Relaxed structures: R-3m PdCoO2(0001) on Pnma NiSi(111)

11 cells of PdCoO2(0001) on 2 of NiSi(111), with [41-50] along [10-1]; the film is strained by +1.5% and −1.0% in the plane and +0.1% along its normal. The learned potential PET-MAD placed the film on the substrate, for up to three pairs of terminations. DFT then relaxed up to 6 Å on each side of the interface, with the rest of the substrate held and the rest of the film rigid, and the same atoms of each slab alone.

The interface (22 Co, 40 Ni, 44 O, 22 Pd and 40 Si atoms), relaxed in r2SCAN+rVV10:
168
Lattice="4.2806 6.2264 0 -7.9145 6.2264 0 0 0 35.84" pbc="T T F"
Ni 1.601 3.507 6.505
Ni -0.216 9.733 6.505
Ni -5.246 7.321 6.901
Ni 0.852 7.321 6.901
Si -1.274 1.474 7.264
Si -3.092 7.7 7.264
Si -2.858 4.412 7.619
Si -5.335 5.252 7.564
Si 0.762 5.252 7.564
Ni -7.493 6.112 7.632
Ni -1.395 6.112 7.632
Si -4.675 10.638 7.619
Ni -0.702 3.598 7.92
Ni -2.519 9.825 7.92
Si 1.026 2.068 8.056
Si -0.791 8.295 8.056
Ni -2.786 2.448 8.857
Ni -4.603 8.675 8.857
Ni -3.705 6.184 8.985
Ni 2.393 6.184 8.985
Si -7.578 6.51 9.822
Si -1.48 6.51 9.822
Ni -5.837 5.004 9.961
Ni 0.26 5.004 9.961
Si -1.138 3.248 10.157
Si -3.593 4.221 10.15
Si 2.504 4.22 10.15
Si -2.955 9.474 10.157
Ni 1.095 2.46 10.33
Ni -0.722 8.687 10.33
Si -5.106 7.143 10.52
Si 0.991 7.142 10.52
Ni -1.069 1.246 11.276
Ni -2.886 7.473 11.276
Ni -1.907 4.987 11.544
Ni -3.724 11.213 11.544
Si -5.763 5.287 12.25
Si 0.335 5.287 12.25
Ni -4.054 3.76 12.461
Ni 2.044 3.76 12.461
Si 0.635 1.997 12.604
Si -1.182 8.223 12.604
Si -1.805 3 12.664
Si -3.622 9.226 12.664
Ni -5.031 7.463 12.807
Ni 1.067 7.463 12.807
Si -3.339 5.923 13.04
Si 2.755 5.925 13.04
Ni -7.189 6.242 13.712
Ni -1.069 6.233 13.731
Ni -0.106 3.758 13.959
Ni -1.91 9.984 13.961
Si -3.969 4.049 14.795
Si 2.143 4.019 14.756
Si -0.007 1.767 15.134
Ni -2.222 2.522 15.095
Si -5.521 6.995 15.129
Si 0.589 7.087 15.108
Si -1.834 7.978 15.085
Ni -4.064 8.722 15.071
Ni -3.291 6.207 15.312
Ni 2.849 6.213 15.332
Si -1.55 4.69 15.407
Si -3.335 10.916 15.374
Ni 0.691 5.099 16.105
Ni -5.375 5.072 16.338
Ni 1.66 2.536 16.521
Ni -0.199 8.828 16.54
Ni -2.39 7.607 17.215
Ni -0.621 1.479 17.311
Si -2.332 2.955 17.527
Ni -1.462 5.126 17.507
Ni -3.497 11.321 17.474
Si 2.314 5.865 17.648
Si -4.195 8.96 17.56
Si -3.64 5.737 17.715
Si -6.402 6.808 17.672
Si -0.138 6.903 17.703
Si -1.861 9.785 17.838
Si 0.492 3.87 17.948
Pd -5.417 5.394 19.345
Pd 1.549 7.447 19.302
Pd -5.762 8.285 19.353
Pd -2.932 4.217 19.479
Pd -0.861 8.648 19.503
Pd -0.093 0.209 19.604
Pd -0.577 2.871 19.602
Pd 1.836 4.766 19.629
Pd -3.212 7.126 19.558
Pd -3.489 9.92 19.617
Pd -0.69 5.823 19.706
O -2.984 4.201 21.632
O -5.525 5.331 21.616
O 1.582 7.598 21.626
O -5.792 8.178 21.615
O -0.157 0.244 21.668
O -0.426 3.077 21.688
O 1.852 4.756 21.718
O -0.685 5.895 21.738
O -3.245 7.034 21.663
O -0.967 8.729 21.65
O -3.515 9.855 21.686
Co 0.517 1.743 22.613
Co -2.046 2.87 22.614
Co -4.591 4.009 22.597
Co -2.321 5.703 22.63
Co 2.512 6.276 22.629
Co -4.863 6.832 22.593
Co -0.023 7.408 22.628
Co -2.579 8.528 22.626
Co -5.128 9.655 22.636
Co -2.845 11.364 22.616
Co 0.239 4.568 22.664
O -1.101 1.55 23.576
O 1.178 3.225 23.587
O -1.392 4.368 23.587
O -3.94 5.505 23.568
O 0.909 6.082 23.593
O -6.465 6.637 23.566
O -1.645 7.204 23.584
O -4.194 8.318 23.577
O 0.626 8.912 23.571
O -1.912 10.035 23.574
O -4.458 11.166 23.587
Pd -1.101 1.546 25.57
Pd 1.175 3.244 25.57
Pd -1.372 4.376 25.57
Pd -3.92 5.508 25.57
Pd 0.904 6.074 25.57
Pd -6.468 6.64 25.57
Pd -1.644 7.206 25.57
Pd -4.192 8.338 25.57
Pd 0.632 8.904 25.57
Pd -1.915 10.036 25.57
Pd -4.463 11.168 25.57
O -1.097 1.551 27.534
O 1.179 3.249 27.534
O -1.369 4.381 27.534
O -3.916 5.513 27.534
O 0.907 6.079 27.534
O -6.464 6.645 27.534
O -1.64 7.211 27.534
O -4.188 8.343 27.534
O 0.636 8.909 27.534
O -1.912 10.041 27.534
O -4.46 11.174 27.534
Co -0.164 0.22 28.517
Co -0.435 3.05 28.517
Co -2.983 4.182 28.517
Co 1.841 4.748 28.517
Co -5.531 5.314 28.517
Co -0.707 5.88 28.517
Co -3.255 7.012 28.517
Co 1.569 7.578 28.517
Co -5.802 8.144 28.517
Co -0.979 8.71 28.517
Co -3.526 9.842 28.517
O 0.501 1.723 29.38
O -2.047 2.855 29.38
O -4.595 3.987 29.38
O 0.229 4.553 29.38
O -2.319 5.685 29.38
O 2.505 6.251 29.38
O -4.866 6.817 29.38
O -0.043 7.383 29.38
O -2.59 8.515 29.38
O -5.138 9.647 29.38
O -2.862 11.345 29.38

The strained slab of R-3m PdCoO2(0001) alone (22 Co, 44 O and 22 Pd atoms), relaxed in r2SCAN+rVV10:
88
Lattice="4.2806 6.2264 0 -7.9145 6.2264 0 0 0 23.04" pbc="T T F"
Pd -0.167 0.232 6.635
Pd -0.439 3.062 6.635
Pd -2.986 4.194 6.635
Pd 1.837 4.76 6.635
Pd -5.534 5.326 6.635
Pd -0.71 5.892 6.635
Pd -3.258 7.024 6.635
Pd 1.566 7.59 6.635
Pd -5.806 8.156 6.635
Pd -0.982 8.722 6.635
Pd -3.53 9.854 6.635
O -0.17 0.242 8.677
O -0.442 3.072 8.676
O -2.989 4.204 8.676
O 1.835 4.77 8.676
O -5.537 5.336 8.676
O -0.713 5.902 8.677
O -3.261 7.034 8.676
O 1.563 7.6 8.676
O -5.808 8.166 8.676
O -0.985 8.732 8.676
O -3.533 9.864 8.677
Co 0.493 1.741 9.631
Co -2.054 2.873 9.632
Co -4.602 4.005 9.632
Co 0.222 4.571 9.631
Co -2.326 5.704 9.631
Co 2.497 6.269 9.632
Co -4.874 6.835 9.632
Co -0.05 7.402 9.631
Co -2.598 8.534 9.632
Co -5.145 9.666 9.632
Co -2.869 11.364 9.631
O -1.12 1.543 10.592
O 1.156 3.241 10.592
O -1.391 4.374 10.592
O -3.939 5.506 10.592
O 0.884 6.072 10.592
O -6.487 6.638 10.592
O -1.663 7.204 10.592
O -4.211 8.336 10.592
O 0.613 8.902 10.592
O -1.935 10.034 10.592
O -4.482 11.166 10.592
Pd -1.118 1.548 12.59
Pd 1.158 3.246 12.59
Pd -1.389 4.378 12.59
Pd -3.937 5.51 12.59
Pd 0.887 6.076 12.59
Pd -6.485 6.642 12.59
Pd -1.661 7.208 12.59
Pd -4.209 8.34 12.59
Pd 0.615 8.906 12.59
Pd -1.932 10.038 12.59
Pd -4.48 11.17 12.59
O -1.114 1.553 14.554
O 1.162 3.251 14.554
O -1.386 4.383 14.554
O -3.933 5.515 14.554
O 0.89 6.081 14.554
O -6.481 6.647 14.554
O -1.657 7.213 14.554
O -4.205 8.345 14.554
O 0.619 8.911 14.554
O -1.929 10.043 14.554
O -4.477 11.175 14.554
Co -0.181 0.221 15.537
Co -0.453 3.051 15.537
Co -3 4.184 15.537
Co 1.824 4.75 15.537
Co -5.548 5.316 15.537
Co -0.724 5.882 15.537
Co -3.272 7.014 15.537
Co 1.552 7.58 15.537
Co -5.819 8.146 15.537
Co -0.996 8.712 15.537
Co -3.543 9.844 15.537
O 0.484 1.724 16.4
O -2.064 2.857 16.4
O -4.612 3.989 16.4
O 0.212 4.555 16.4
O -2.336 5.687 16.4
O 2.488 6.253 16.4
O -4.883 6.819 16.4
O -0.06 7.385 16.4
O -2.607 8.517 16.4
O -5.155 9.649 16.4
O -2.879 11.347 16.4

The interface (22 Co, 40 Ni, 44 O, 22 Pd and 40 Si atoms), relaxed in r2SCAN+rVV10:
168
Lattice="4.2806 6.2264 0 -7.9145 6.2264 0 0 0 35.84" pbc="T T F"
Ni -5.175 7.168 6.639
Ni 0.923 7.168 6.639
Si -1.191 1.406 6.929
Si -3.008 7.633 6.929
Si -5.209 5.046 7.115
Si 0.888 5.046 7.115
Ni -7.399 6.068 7.248
Ni -1.302 6.068 7.248
Si -2.879 4.424 7.258
Si -4.696 10.65 7.258
Ni -0.696 3.553 7.511
Ni -2.513 9.779 7.511
Si 1.106 2.139 7.585
Si -0.711 8.365 7.585
Ni -2.784 2.45 8.447
Ni -4.601 8.677 8.447
Ni -3.675 6.186 8.657
Ni 2.422 6.186 8.657
Si -7.558 6.534 9.408
Si -1.461 6.534 9.408
Ni -5.838 5 9.554
Ni 0.259 5 9.554
Si -1.139 3.247 9.766
Si -3.596 4.207 9.77
Si 2.502 4.207 9.77
Si -2.955 9.473 9.766
Ni 1.093 2.459 9.938
Ni -0.724 8.685 9.938
Si -5.112 7.145 10.128
Si 0.985 7.145 10.128
Ni -1.063 1.245 10.882
Ni -2.88 7.471 10.882
Ni -1.905 4.991 11.145
Ni -3.722 11.217 11.145
Si -5.763 5.287 11.852
Si 0.335 5.287 11.852
Ni -4.054 3.76 12.063
Ni 2.044 3.76 12.063
Si 0.635 1.997 12.207
Si -1.182 8.223 12.207
Si -1.805 3 12.266
Si -3.622 9.226 12.266
Ni -5.031 7.463 12.409
Ni 1.067 7.463 12.409
Si -3.322 5.936 12.62
Si 2.776 5.936 12.62
Ni -7.179 6.219 13.327
Ni -1.084 6.233 13.343
Ni -0.114 3.768 13.599
Ni -1.922 9.978 13.591
Si -3.983 4.066 14.306
Si 2.136 4.103 14.369
Ni -4.082 8.762 14.516
Ni -2.237 2.552 14.649
Si -0.042 1.752 14.66
Si -5.497 7.028 14.675
Si 0.62 6.961 14.737
Si -1.859 7.984 14.751
Ni 2.836 6.231 14.901
Ni -3.262 6.271 14.921
Si -3.343 10.94 15.099
Si -1.363 4.808 15.156
Ni -5.452 5.082 15.757
Ni 1.635 2.492 15.953
Ni 0.858 5.082 16.014
Ni -0.174 8.679 15.993
Ni -3.195 4.286 16.425
Ni -0.463 1.367 16.849
Si -3.924 9.053 16.779
Ni -2.149 7.768 17.097
Si -6.141 6.83 17.292
Ni -3.21 11.19 17.335
Ni -1.242 5.173 17.37
Si 2.539 5.933 17.439
Si -2.27 2.588 17.538
Si -0.004 6.947 17.464
Si 0.133 3.415 17.586
Si -3.444 6.07 17.64
Si -1.053 10.065 17.641
Ni 2.324 3.817 17.74
Pd -4.469 7.812 18.825
Pd 0.861 5.528 19.223
Pd 0.507 8.275 19.344
Pd -1.183 1.017 19.376
Pd -4.164 4.85 19.442
Pd -2.162 9.299 19.419
Pd -1.521 3.778 19.463
Pd -6.594 6.104 19.452
Pd -1.819 6.565 19.453
Pd 1.054 2.719 19.571
Pd -4.449 10.723 19.646
O 0.69 5.464 21.524
O -1.863 6.604 21.535
O 2.975 7.181 21.542
O -4.411 7.742 21.536
O 0.413 8.311 21.533
O 0.962 2.637 21.628
O -1.592 3.765 21.568
O -4.138 4.891 21.569
O -6.668 6.043 21.576
O -2.139 9.43 21.556
O -4.672 10.564 21.625
Co -0.661 2.442 22.535
Co -3.205 3.574 22.519
Co 1.613 4.152 22.536
Co -5.748 4.704 22.524
Co -0.923 5.277 22.503
Co 3.904 5.855 22.534
Co -3.478 6.409 22.503
Co 1.347 6.972 22.49
Co -6.001 7.537 22.53
Co -1.195 8.104 22.501
Co -3.745 9.218 22.524
O 0.285 1.116 23.485
O -2.277 2.237 23.471
O 0.001 3.954 23.48
O -2.536 5.078 23.471
O 2.278 5.66 23.474
O -5.074 6.201 23.477
O -0.259 6.773 23.46
O -2.803 7.895 23.469
O -5.354 9.039 23.488
O -0.536 9.594 23.473
O -3.078 10.737 23.483
Pd 0.284 1.117 25.466
Pd -2.264 2.249 25.466
Pd 0.012 3.947 25.466
Pd -2.536 5.08 25.466
Pd 2.288 5.646 25.466
Pd -5.083 6.212 25.466
Pd -0.259 6.778 25.466
Pd -2.807 7.91 25.466
Pd -5.355 9.042 25.466
Pd -0.531 9.608 25.466
Pd -3.079 10.74 25.466
O 0.287 1.123 27.429
O -2.26 2.255 27.429
O 0.016 3.953 27.429
O -2.532 5.085 27.429
O 2.292 5.651 27.429
O -5.08 6.217 27.429
O -0.256 6.783 27.429
O -2.804 7.915 27.429
O -5.351 9.047 27.429
O -0.527 9.613 27.429
O -3.075 10.745 27.429
Co 0.949 2.621 28.413
Co -1.599 3.753 28.413
Co -4.146 4.885 28.413
Co 0.677 5.451 28.413
Co -6.694 6.018 28.413
Co -1.87 6.583 28.413
Co 2.954 7.149 28.413
Co -4.418 7.716 28.413
Co 0.406 8.282 28.413
Co -2.142 9.414 28.413
Co -4.69 10.546 28.413
O -0.663 2.426 29.276
O -3.21 3.558 29.276
O 1.613 4.124 29.276
O -5.758 4.69 29.276
O -0.934 5.256 29.276
O 3.89 5.822 29.276
O -3.482 6.388 29.276
O 1.342 6.954 29.276
O -6.029 7.521 29.276
O -1.206 8.086 29.276
O -3.753 9.219 29.276

The interface (22 Co, 40 Ni, 44 O, 22 Pd and 40 Si atoms), relaxed in r2SCAN+rVV10:
168
Lattice="4.2806 6.2264 0 -7.9145 6.2264 0 0 0 35.84" pbc="T T F"
Si -3.016 2.707 6.628
Si -4.833 8.934 6.628
Ni -1.384 1.145 6.819
Si -4.794 5.717 6.796
Si 1.303 5.717 6.796
Si -7.133 6.461 6.808
Si -1.036 6.461 6.808
Ni -3.201 7.371 6.819
Ni -2.573 4.868 7.069
Ni -4.39 11.094 7.069
Si -0.727 3.432 7.198
Si -2.544 9.659 7.198
Ni -4.67 3.71 7.936
Ni 1.428 3.71 7.936
Ni -5.527 7.452 8.256
Ni 0.57 7.452 8.256
Si -1.451 1.576 9
Si -3.268 7.802 9
Ni -7.674 6.249 9.168
Ni -1.576 6.249 9.168
Si -2.973 4.47 9.315
Si -4.79 10.696 9.315
Si -5.417 5.456 9.35
Si 0.68 5.456 9.35
Ni -0.721 3.718 9.566
Ni -2.538 9.944 9.566
Si 0.983 2.192 9.713
Si -0.834 8.418 9.713
Ni -2.88 2.489 10.486
Ni -4.697 8.715 10.486
Ni -3.729 6.234 10.72
Ni 2.368 6.234 10.72
Si -7.58 6.536 11.448
Si -1.482 6.536 11.448
Ni -5.871 5.009 11.659
Ni 0.227 5.009 11.659
Si -1.182 3.246 11.802
Si -2.999 9.472 11.802
Si -3.622 4.249 11.862
Si 2.475 4.249 11.862
Ni 1.067 2.486 12.005
Ni -0.75 8.712 12.005
Si -5.139 7.185 12.216
Si 0.959 7.185 12.216
Ni -1.082 1.272 12.898
Ni -2.898 7.489 12.935
Ni -1.921 5.016 13.202
Ni -3.689 11.216 13.185
Ni 1.991 3.758 14.035
Si -5.782 5.329 14.006
Si 0.275 5.298 13.992
Ni -4.079 3.781 14.092
Si 0.605 1.962 14.346
Si -1.196 8.218 14.332
Si -1.797 3.023 14.352
Si -3.665 9.23 14.384
Ni -5.064 7.482 14.529
Ni 1.067 7.469 14.517
Si 2.838 5.997 14.57
Si -3.276 6.023 14.723
Ni -7.127 6.265 15.615
Ni -1.066 6.262 15.561
Ni -0.105 3.698 15.719
Ni -1.991 9.969 15.678
Si 2.183 4.213 16.178
Si -3.94 4.217 16.281
Ni -2.256 2.64 16.573
Ni 2.702 6.325 16.727
Ni -4.077 8.909 16.705
Si 0.552 7.246 16.925
Si -1.948 8.027 16.928
Ni -3.293 6.262 17
Si -5.497 7.204 17.023
Si -0.248 1.752 17.214
Si -3.58 11.04 17.407
Si -1.542 4.588 17.515
Ni -5.568 5.093 17.549
Ni 0.631 5.205 17.477
Ni 1.512 2.9 17.707
Ni -0.239 9.045 17.816
Pd -2.107 2.754 19.226
Pd -2.397 8.393 19.218
Pd 2.581 6.055 19.258
Pd -4.858 6.837 19.311
Pd 0.097 7.054 19.342
Pd -2.292 5.617 19.407
Pd 0.446 1.569 19.468
Pd -4.89 9.559 19.474
Pd -2.797 11.268 19.533
Pd 0.205 4.255 19.57
Pd -4.571 4.195 19.659
O -1.996 2.738 21.488
O -2.255 5.582 21.54
O 2.565 6.128 21.492
O -4.799 6.723 21.521
O 0.017 7.268 21.508
O -2.516 8.419 21.5
O -5.065 9.55 21.545
O 0.563 1.596 21.557
O -4.523 3.882 21.62
O 0.278 4.42 21.583
O -2.794 11.245 21.591
Co -1.058 1.408 22.474
Co 1.224 3.105 22.504
Co -1.334 4.237 22.492
Co -3.861 5.393 22.515
Co 0.955 5.946 22.48
Co -6.408 6.517 22.513
Co -1.589 7.082 22.478
Co -4.128 8.211 22.482
Co 0.694 8.758 22.488
Co -1.868 9.898 22.515
Co -4.419 11.049 22.501
O -0.397 2.903 23.45
O -0.662 5.745 23.449
O -3.196 6.893 23.449
O 1.618 7.432 23.439
O -2.93 4.041 23.457
O 1.884 4.615 23.451
O -5.477 5.186 23.468
O 4.158 6.319 23.456
O -5.739 8.016 23.455
O -0.923 8.565 23.453
O -3.48 9.709 23.456
Pd -0.112 0.089 25.443
Pd -0.383 2.92 25.443
Pd -2.931 4.052 25.443
Pd 1.893 4.618 25.443
Pd -5.479 5.184 25.443
Pd -0.655 5.75 25.443
Pd -3.203 6.882 25.443
Pd 1.621 7.448 25.443
Pd -5.75 8.014 25.443
Pd -0.927 8.58 25.443
Pd -3.474 9.712 25.443
O -0.108 0.095 27.407
O -0.38 2.925 27.407
O -2.928 4.057 27.407
O 1.896 4.623 27.407
O -5.475 5.189 27.407
O -0.651 5.755 27.407
O -3.199 6.887 27.407
O 1.625 7.453 27.407
O -5.747 8.019 27.407
O -0.923 8.585 27.407
O -3.471 9.717 27.407
Co 0.553 1.593 28.39
Co -1.994 2.725 28.39
Co -4.542 3.857 28.39
Co 0.282 4.424 28.39
Co -2.266 5.556 28.39
Co 2.558 6.122 28.39
Co -4.814 6.688 28.39
Co 0.01 7.254 28.39
Co -2.537 8.386 28.39
Co -5.085 9.518 28.39
Co -2.809 11.216 28.39
O -1.058 1.398 29.253
O 1.218 3.096 29.253
O -1.33 4.229 29.253
O -3.877 5.361 29.253
O 0.946 5.927 29.253
O -6.425 6.493 29.253
O -1.601 7.059 29.253
O -4.149 8.191 29.253
O 0.675 8.757 29.253
O -1.873 9.889 29.253
O -4.421 11.021 29.253
